Relaxed structures: R-3m NaInSe2(11-20) on I-42d CuInSe2(110)

1 cell of NaInSe2(11-20) on 1 of CuInSe2(110), with [1-100] along [1-11]; the film is strained by +3.1% and −3.0% in the plane and +0.1% along its normal. The learned potential PET-MAD placed the film on the substrate, for up to three pairs of terminations. DFT then relaxed up to 6 Å on each side of the interface, with the rest of the substrate held and the rest of the film rigid, and the same atoms of each slab alone.

The interface (11 Cu, 23 In, 12 Na and 46 Se atoms), relaxed in r2SCAN+rVV10:
92
Lattice="7.1032 0 0 -2.3901 6.689 0 0 0 60.48" pbc="T T F"
Se 2.552 0.927 7.808
Se 4.715 4.078 7.975
Cu 2.667 3.074 8.696
In -1.908 6.515 8.68
Cu 3.309 0.126 9.917
Se 1.193 4.343 10.02
In 5.916 3.265 10.122
Se 5.732 0.689 10.252
Se 2.285 0.762 12.021
In 2.359 3.377 12.144
Cu 4.705 6.684 12.128
Se 4.801 4.273 12.278
Se 5.988 0.937 14.069
In 3.552 0 14.193
Cu -1.195 3.345 14.193
Se 1.099 4.08 14.316
Se 4.65 4.08 16.115
In 0 0 16.238
Cu 2.357 3.345 16.238
Se 2.436 0.937 16.362
Se 1.241 4.282 18.16
Cu 3.552 0 18.284
In -1.195 3.345 18.284
Se 5.845 0.735 18.407
Se 2.294 0.735 20.206
Cu 0 0 20.33
In 2.357 3.345 20.33
Se 4.793 4.282 20.453
Se 5.988 0.937 22.252
In 3.552 0 22.375
Cu -1.195 3.345 22.375
Se 1.099 4.08 22.499
Se 4.623 4.075 24.265
Cu 2.342 3.332 24.412
In -2.387 6.686 24.428
Se 2.439 0.942 24.556
Se 1.146 4.362 26.233
In 5.869 3.291 26.406
Cu 3.551 0.072 26.528
Se 5.89 0.699 26.636
In 2.208 3.474 28.381
Se 2.459 0.865 28.513
Se 4.75 4.221 28.54
Cu -2.2 6.632 28.51
Se 6.397 0.714 30.689
Na 4.172 2.372 30.691
Se 1.333 4.367 30.664
In -0.766 6.065 30.794
Na 0.426 2.501 32.638
Se 5.169 4.364 32.616
In 2.854 5.883 32.561
Se 2.873 0.754 32.7
Se 6.393 0.697 34.645
Se 1.642 4.388 34.578
In -0.743 5.878 34.634
Na 4.028 2.563 34.655
Se 2.855 0.697 36.607
Na 0.472 2.535 36.606
Se 5.192 4.37 36.606
In 2.824 5.878 36.607
Se 6.406 0.697 38.598
Na 4.024 2.535 38.597
Se 1.641 4.37 38.597
In -0.728 5.878 38.598
Se 2.855 0.697 40.589
Na 0.472 2.535 40.588
Se 5.192 4.37 40.588
In 2.824 5.878 40.589
Se 6.406 0.697 42.58
Na 4.024 2.535 42.58
Se 1.641 4.37 42.579
In -0.728 5.878 42.58
Se 2.855 0.697 44.571
Na 0.472 2.535 44.571
Se 5.192 4.37 44.57
In 2.824 5.878 44.571
Se 6.406 0.697 46.562
Na 4.024 2.535 46.562
Se 1.641 4.37 46.561
In -0.728 5.878 46.562
Na 0.468 2.535 48.433
In 2.825 5.879 48.489
Se 2.895 0.645 48.595
Se 5.148 4.422 48.598
Se 6.508 0.847 50.477
Se 1.533 4.217 50.476
Na 4.021 2.531 50.709
In -0.726 5.877 50.766
In 2.826 5.874 52.067
Na 0.46 2.535 52.544
Se 3.088 0.525 52.68
Se 4.956 4.536 52.677

The strained slab of R-3m NaInSe2(11-20) alone (12 In, 12 Na and 24 Se atoms), relaxed in r2SCAN+rVV10:
48
Lattice="7.1032 0 0 -2.3901 6.689 0 0 0 35.84" pbc="T T F"
Se 6.628 0.508 6.84
Se 1.382 4.572 6.815
Na 4.275 2.374 6.939
In -0.728 5.891 7.45
Na 0.491 2.544 8.784
In 2.81 5.853 8.768
Se 2.944 0.863 9.043
Se 5.082 4.216 9.029
Se 6.435 0.65 10.913
Se 1.59 4.415 10.918
In -0.732 5.886 11.019
Na 4.023 2.539 11.084
Se 2.851 0.702 12.953
Na 0.468 2.54 12.953
Se 5.188 4.375 12.952
In 2.82 5.883 12.954
Se 6.402 0.702 14.944
Na 4.02 2.54 14.944
Se 1.636 4.375 14.943
In -0.732 5.883 14.945
Se 2.851 0.702 16.935
Na 0.468 2.54 16.934
Se 5.188 4.375 16.934
In 2.82 5.883 16.936
Se 6.402 0.702 18.926
Na 4.02 2.54 18.925
Se 1.636 4.375 18.925
In -0.732 5.883 18.927
Se 2.851 0.702 20.917
Na 0.468 2.54 20.916
Se 5.188 4.375 20.916
In 2.82 5.883 20.918
Se 6.402 0.702 22.908
Na 4.02 2.54 22.908
Se 1.636 4.375 22.907
In -0.732 5.883 22.909
Na 0.463 2.54 24.779
In 2.821 5.884 24.835
Se 2.89 0.65 24.941
Se 5.144 4.427 24.944
Se 6.504 0.852 26.823
Se 1.529 4.222 26.822
Na 4.017 2.537 27.055
In -0.73 5.882 27.112
In 2.822 5.879 28.413
Na 0.456 2.54 28.89
Se 3.083 0.53 29.026
Se 4.952 4.541 29.023
